Relaxed structures from a DFT study of SiN(CH3)2 adsorbed on W(110)

They can include metastable forms and reference structures, such as a clean host or a free molecule. Learned potentials proposed many of the starting structures, and made any amorphous part.

A slab (C2H6NSiW64), relaxed in rev-vdW-DF2 with the first 32 atoms held:
74
Lattice="10.9878 0 0 -3.6626 10.3594 0 0 0 25" pbc="T T F"
W 0 0 6
W 2.747 0 6
W 5.494 0 6
W 8.241 0 6
W -0.916 2.59 6
W 1.831 2.59 6
W 4.578 2.59 6
W 7.325 2.59 6
W -1.831 5.18 6
W 0.916 5.18 6
W 3.663 5.18 6
W 6.41 5.18 6
W -2.747 7.769 6
W 0 7.769 6
W 2.747 7.769 6
W 5.494 7.769 6
W 0.916 1.295 8.243
W 3.663 1.295 8.243
W 6.41 1.295 8.243
W 9.156 1.295 8.243
W 0 3.885 8.243
W 2.747 3.885 8.243
W 5.494 3.885 8.243
W 8.241 3.885 8.243
W -0.916 6.475 8.243
W 1.831 6.475 8.243
W 4.578 6.475 8.243
W 7.325 6.475 8.243
W -1.831 9.064 8.243
W 0.916 9.064 8.243
W 3.663 9.064 8.243
W 6.41 9.064 8.243
W 0 0 10.489
W 5.494 0 10.488
W 8.238 0.005 10.498
W -0.906 2.589 10.489
W 1.845 2.58 10.497
W 4.584 2.589 10.498
W 7.341 2.612 10.453
W -1.831 5.18 10.487
W 0.92 5.171 10.489
W 3.663 5.18 10.489
W 6.405 5.189 10.489
W -0.016 7.747 10.453
W 2.741 7.77 10.498
W 5.48 7.779 10.497
W 8.231 7.771 10.489
W -0.913 10.354 10.498
W 8.238 3.881 12.637
W -0.913 6.478 12.637
W 0.933 1.291 12.662
W 3.679 1.282 12.726
W 9.175 1.291 12.661
W 6.459 1.365 12.66
W 0.003 3.882 12.657
W 2.756 3.869 12.662
W 5.484 3.901 12.661
W 1.841 6.458 12.661
W 4.569 6.49 12.662
W 7.321 6.477 12.657
W 0.866 8.995 12.659
W -1.85 9.068 12.661
W 3.645 9.077 12.726
W 6.392 9.068 12.662
Si 5.491 0.001 14.469
N 1.815 10.356 16.181
H 6.683 1.716 16.317
H 0.6 8.64 16.281
C 6.176 0.995 16.974
C 1.102 9.35 16.954
H 6.934 0.521 17.623
H 5.47 1.549 17.619
H 1.799 8.785 17.6
H 0.338 9.819 17.599

A slab (C2H6NSiW64), relaxed in rev-vdW-DF2 with the first 32 atoms held:
74
Lattice="10.9878 0 0 -3.6626 10.3594 0 0 0 25" pbc="T T F"
W 0 0 6
W 2.747 0 6
W 5.494 0 6
W 8.241 0 6
W -0.916 2.59 6
W 1.831 2.59 6
W 4.578 2.59 6
W 7.325 2.59 6
W -1.831 5.18 6
W 0.916 5.18 6
W 3.663 5.18 6
W 6.41 5.18 6
W -2.747 7.769 6
W 0 7.769 6
W 2.747 7.769 6
W 5.494 7.769 6
W 0.916 1.295 8.243
W 3.663 1.295 8.243
W 6.41 1.295 8.243
W 9.156 1.295 8.243
W 0 3.885 8.243
W 2.747 3.885 8.243
W 5.494 3.885 8.243
W 8.241 3.885 8.243
W -0.916 6.475 8.243
W 1.831 6.475 8.243
W 4.578 6.475 8.243
W 7.325 6.475 8.243
W -1.831 9.064 8.243
W 0.916 9.064 8.243
W 3.663 9.064 8.243
W 6.41 9.064 8.243
W 5.481 0.009 10.495
W 8.238 0.002 10.496
W 10.985 0.002 10.486
W -0.907 2.588 10.486
W 1.849 2.578 10.499
W 4.587 2.589 10.495
W 7.345 2.606 10.455
W -1.83 5.179 10.491
W 0.92 5.172 10.486
W 3.66 5.181 10.486
W 6.406 5.186 10.491
W -0.009 7.746 10.454
W 2.744 7.772 10.496
W 5.481 7.778 10.498
W 8.233 7.771 10.491
W -0.912 10.352 10.495
W 5.492 3.908 12.648
W 8.244 3.884 12.643
W -0.914 6.472 12.643
W 0.876 8.99 12.65
W -1.854 9.059 12.648
W 0.909 1.294 12.656
W 9.184 1.298 12.657
W 6.466 1.357 12.65
W 0.002 3.883 12.661
W 2.746 3.891 12.657
W 1.837 6.447 12.657
W 4.572 6.486 12.664
W 7.325 6.475 12.662
W 3.663 9.064 12.709
W 6.397 9.067 12.664
W 3.641 1.31 12.787
Si 5.297 0.138 14.475
N 3.853 1.159 15.09
H 5.051 2.889 15.371
H -1.043 9.813 15.37
C 2.79 0.44 15.825
H 1.85 1.017 15.787
C 4.177 2.401 15.825
H 3.321 3.095 15.787
H 3.084 0.305 16.881
H 4.402 2.167 16.881

A slab (C2H6NSiW64), relaxed in rev-vdW-DF2 with the first 32 atoms held:
74
Lattice="10.9878 0 0 -3.6626 10.3594 0 0 0 25" pbc="T T F"
W 0 0 6
W 2.747 0 6
W 5.494 0 6
W 8.241 0 6
W -0.916 2.59 6
W 1.831 2.59 6
W 4.578 2.59 6
W 7.325 2.59 6
W -1.831 5.18 6
W 0.916 5.18 6
W 3.663 5.18 6
W 6.41 5.18 6
W -2.747 7.769 6
W 0 7.769 6
W 2.747 7.769 6
W 5.494 7.769 6
W 0.916 1.295 8.243
W 3.663 1.295 8.243
W 6.41 1.295 8.243
W 9.156 1.295 8.243
W 0 3.885 8.243
W 2.747 3.885 8.243
W 5.494 3.885 8.243
W 8.241 3.885 8.243
W -0.916 6.475 8.243
W 1.831 6.475 8.243
W 4.578 6.475 8.243
W 7.325 6.475 8.243
W -1.831 9.064 8.243
W 0.916 9.064 8.243
W 3.663 9.064 8.243
W 6.41 9.064 8.243
W 2.737 0.001 10.489
W 8.235 0.001 10.498
W 10.974 0.01 10.497
W -0.918 2.595 10.498
W 1.831 2.59 10.489
W 4.581 2.585 10.498
W 7.325 2.59 10.488
W -1.816 5.202 10.453
W 0.926 5.179 10.489
W 3.676 5.17 10.497
W 6.415 5.179 10.498
W 0 7.769 10.487
W 2.751 7.761 10.489
W 5.494 7.77 10.489
W 8.236 7.779 10.489
W 1.815 10.337 10.453
W -0.918 6.471 12.637
W 0.918 9.068 12.637
W 6.36 1.225 12.66
W 0.898 1.299 12.662
W 3.643 1.299 12.661
W 9.139 1.307 12.726
W 0.019 3.881 12.661
W 2.765 3.881 12.662
W 5.511 3.872 12.726
W 8.29 3.955 12.659
W 1.835 6.472 12.657
W 4.588 6.459 12.662
W 7.315 6.491 12.661
W 3.672 9.048 12.661
W -1.835 9.067 12.657
W 6.4 9.08 12.662
Si 7.325 2.59 14.469
N 7.328 2.59 16.181
H 6.077 0.902 16.3
H 8.58 4.277 16.298
C 6.601 1.603 16.965
C 8.06 3.574 16.963
H 7.291 1.026 17.607
H 5.854 2.091 17.616
H 8.812 3.083 17.608
H 7.374 4.149 17.612

A slab (C2H6NSiW64), relaxed in rev-vdW-DF2 with the first 32 atoms held:
74
Lattice="10.9878 0 0 -3.6626 10.3594 0 0 0 25" pbc="T T F"
W 0 0 6
W 2.747 0 6
W 5.494 0 6
W 8.241 0 6
W -0.916 2.59 6
W 1.831 2.59 6
W 4.578 2.59 6
W 7.325 2.59 6
W -1.831 5.18 6
W 0.916 5.18 6
W 3.663 5.18 6
W 6.41 5.18 6
W -2.747 7.769 6
W 0 7.769 6
W 2.747 7.769 6
W 5.494 7.769 6
W 0.916 1.295 8.243
W 3.663 1.295 8.243
W 6.41 1.295 8.243
W 9.156 1.295 8.243
W 0 3.885 8.243
W 2.747 3.885 8.243
W 5.494 3.885 8.243
W 8.241 3.885 8.243
W -0.916 6.475 8.243
W 1.831 6.475 8.243
W 4.578 6.475 8.243
W 7.325 6.475 8.243
W -1.831 9.064 8.243
W 0.916 9.064 8.243
W 3.663 9.064 8.243
W 6.41 9.064 8.243
W 2.746 0.002 10.482
W 5.491 0.004 10.493
W 8.243 0.001 10.494
W 1.819 2.6 10.497
W 4.571 2.594 10.488
W 7.319 2.589 10.489
W 10.069 2.581 10.481
W -1.82 5.169 10.497
W 0.907 5.184 10.49
W 3.658 5.182 10.494
W 6.408 5.18 10.481
W -2.738 7.763 10.49
W 0.01 7.779 10.485
W 2.76 7.783 10.466
W 5.5 7.766 10.488
W -3.658 10.354 10.488
W 0.914 1.262 12.643
W 9.15 1.272 12.643
W 8.219 3.876 12.638
W 0.907 9.075 12.643
W 3.664 9.069 12.648
W 3.653 1.307 12.652
W 6.406 1.294 12.66
W 2.763 3.896 12.665
W 5.489 3.891 12.655
W -0.947 6.483 12.704
W 1.888 6.495 12.68
W 4.608 6.477 12.661
W 7.324 6.471 12.664
W -1.83 9.057 12.658
W 6.412 9.054 12.663
W -0.018 3.837 12.758
Si 0.574 5.626 14.582
N 0.126 3.902 15.064
H 2.151 3.284 15.321
H 9.065 4.399 15.352
H 0.93 2.023 15.649
H 9.495 2.697 15.711
C 1.157 3.099 15.756
C -1.156 3.743 15.79
H 1.181 3.357 16.829
H -1.027 4.005 16.855
